Relaxed structures: Imm2 Cu2GeTe3(010) on P2/c InTaO4(110)

3 cells of Cu2GeTe3(010) on 2 of InTaO4(110), with [10-1] along [1-10]; the film is strained by +3.7% and −0.7% in the plane and −1.1% along its normal. The learned potential PET-MAD placed the film on the substrate, for up to three pairs of terminations. DFT then relaxed up to 6 Å on each side of the interface, with the rest of the substrate held and the rest of the film rigid, and the same atoms of each slab alone.

The interface (12 Cu, 6 Ge, 20 In, 80 O, 20 Ta and 18 Te atoms), relaxed in r2SCAN+rVV10:
156
Lattice="-0.1122 7.5374 0 -10.3241 0 0 0 0 44.8" pbc="T T F"
O -8.974 1.103 6.923
O -3.812 1.103 6.923
O -8.515 4.595 6.98
O -3.353 4.595 6.98
Ta -8.996 2.865 7.645
Ta -3.834 2.865 7.645
In -8.726 6.629 7.561
In -3.564 6.629 7.561
O -5.554 3.23 8.065
O -0.392 3.23 8.065
O -6.874 7.229 8.193
O -1.712 7.229 8.193
O -8.117 2.599 9.27
O -2.955 2.599 9.27
O -9.749 6.267 9.369
O -4.587 6.267 9.369
Ta -6.271 7.185 9.928
Ta -1.109 7.185 9.928
In -6.273 3.436 9.992
In -1.111 3.436 9.992
O -5.437 1.384 10.174
O -0.275 1.384 10.174
O -7.209 5.309 10.2
O -2.047 5.309 10.2
O -7.823 0.034 10.973
O -2.661 0.034 10.973
O -9.64 3.963 11.041
O -4.478 3.963 11.041
Ta -8.861 5.675 11.235
Ta -3.699 5.675 11.235
In -8.837 1.865 11.253
In -3.675 1.865 11.253
O -5.333 6.632 11.772
O -0.171 6.632 11.772
O -7.071 2.865 11.937
O -1.909 2.865 11.937
O -8.115 5.548 12.965
O -2.953 5.548 12.965
O -9.806 1.784 13.123
O -4.644 1.784 13.123
In -6.34 6.556 13.639
In -1.178 6.556 13.639
Ta -6.284 2.767 13.655
Ta -1.122 2.767 13.655
O -5.534 4.492 13.848
O -0.372 4.492 13.848
O -7.225 0.878 13.88
O -2.063 0.878 13.88
O -7.925 3.117 14.717
O -2.763 3.117 14.717
O -9.728 7.04 14.75
O -4.566 7.04 14.75
Ta -8.865 1.229 14.942
Ta -3.703 1.229 14.942
In -8.921 4.977 14.959
In -3.759 4.977 14.959
O -5.344 2.212 15.474
O -0.181 2.212 15.474
O -7.147 5.985 15.632
O -1.985 5.985 15.632
O -8.115 1.113 16.674
O -2.953 1.113 16.674
O -9.918 4.886 16.832
O -4.756 4.886 16.832
In -6.34 2.121 17.348
In -1.178 2.121 17.348
Ta -6.397 5.87 17.365
Ta -1.234 5.87 17.365
O -5.534 0.058 17.557
O -0.372 0.058 17.557
O -7.337 3.981 17.59
O -2.175 3.981 17.59
O -8.037 6.22 18.427
O -2.875 6.22 18.427
O -9.728 2.606 18.459
O -4.566 2.606 18.459
In -8.921 0.543 18.668
In -3.759 0.543 18.668
Ta -8.977 4.332 18.651
Ta -3.816 4.332 18.651
O -5.456 5.315 19.184
O -0.294 5.315 19.184
O -7.147 1.551 19.342
O -1.985 1.551 19.342
O -8.199 4.223 20.361
O -3.038 4.238 20.374
O -9.931 0.459 20.541
O -4.769 0.455 20.562
In -6.427 5.234 21.045
Ta -6.402 1.422 21.075
Ta -1.241 1.411 21.074
In -1.265 5.249 21.059
O -5.62 3.131 21.258
O -0.495 3.144 21.263
O -7.442 7.074 21.317
O -2.297 7.07 21.339
O -8.049 1.793 22.114
O -2.881 1.772 22.138
O -9.828 5.718 22.153
O -4.686 5.708 22.194
In -3.812 3.65 22.313
In -9.017 3.656 22.296
Ta -9.077 7.445 22.399
Ta -3.948 7.446 22.427
O -0.321 0.847 22.928
O -5.517 0.833 22.992
O -7.215 4.573 22.977
O -2.014 4.597 23.073
O -3.289 7.348 24.145
O -8.439 7.414 24.122
O -4.56 3.712 24.223
O -9.813 3.775 24.212
Ta -6.255 4.295 24.56
In -1.342 0.532 24.739
Ta -1.162 4.238 24.685
In -6.5 0.46 24.859
O -1.788 2.519 25.178
O -6.972 2.767 25.402
O -6.204 5.944 25.378
O -0.916 6.098 25.375
Cu -7.275 3.053 27.329
Te -3.183 5.378 27.285
Cu -0.606 5.435 27.327
Te -9.791 3.136 27.362
Te -6.16 0.801 27.663
Cu -3.794 0.101 27.965
Te -10.03 6.792 29.307
Te -6.526 4.192 29.41
Te -2.872 1.793 29.521
Ge -0.211 1.952 29.511
Ge -3.825 4.344 29.524
Ge -7.325 6.802 29.5
Cu -3.8 0.471 31.53
Cu -7.266 2.991 31.538
Cu -0.408 5.566 31.466
Te -6.361 0.584 31.601
Te -2.966 5.621 31.624
Te -9.804 3.161 31.673
Te -2.915 1.867 33.496
Te -6.394 4.38 33.496
Te -9.872 6.892 33.496
Cu -0.367 1.746 33.596
Cu -3.845 4.258 33.596
Cu -7.324 6.771 33.596
Te -6.386 0.552 35.642
Te -9.865 3.064 35.642
Te -3.019 5.577 35.642
Ge -3.706 0.653 35.669
Ge -7.185 3.165 35.669
Ge -0.34 5.678 35.669
Cu -0.604 1.387 37.166
Cu -4.082 3.9 37.166
Cu -7.561 6.412 37.166
Te -2.992 1.753 37.878
Te -6.471 4.266 37.878
Te -9.949 6.778 37.878

The strained slab of Imm2 Cu2GeTe3(010) alone (12 Cu, 6 Ge and 18 Te atoms), relaxed in r2SCAN+rVV10:
36
Lattice="-0.1122 7.5374 0 -10.3241 0 0 0 0 24" pbc="T T F"
Te -6.404 0.549 6.712
Te -9.883 3.062 6.712
Te -3.038 5.575 6.712
Cu -4.031 0.172 7.393
Cu -7.51 2.684 7.392
Cu -0.664 5.197 7.392
Te -2.971 1.825 8.919
Ge -0.288 1.93 8.901
Te -6.45 4.337 8.918
Ge -3.767 4.442 8.901
Te -9.929 6.85 8.918
Ge -7.246 6.955 8.901
Cu -3.783 0.519 10.975
Cu -7.262 3.032 10.974
Cu -0.416 5.544 10.974
Te -6.332 0.639 11.069
Te -9.811 3.152 11.069
Te -2.965 5.664 11.069
Te -2.912 1.898 12.949
Te -6.391 4.411 12.949
Te -9.87 6.923 12.949
Cu -0.364 1.777 13.05
Cu -3.842 4.29 13.05
Cu -7.321 6.802 13.05
Te -6.383 0.583 15.096
Ge -3.704 0.684 15.123
Te -9.862 3.095 15.096
Ge -7.182 3.196 15.123
Te -3.016 5.608 15.096
Ge -0.337 5.709 15.123
Cu -0.601 1.419 16.619
Cu -4.079 3.931 16.619
Cu -7.558 6.444 16.619
Te -2.989 1.785 17.331
Te -6.468 4.297 17.331
Te -9.947 6.81 17.331
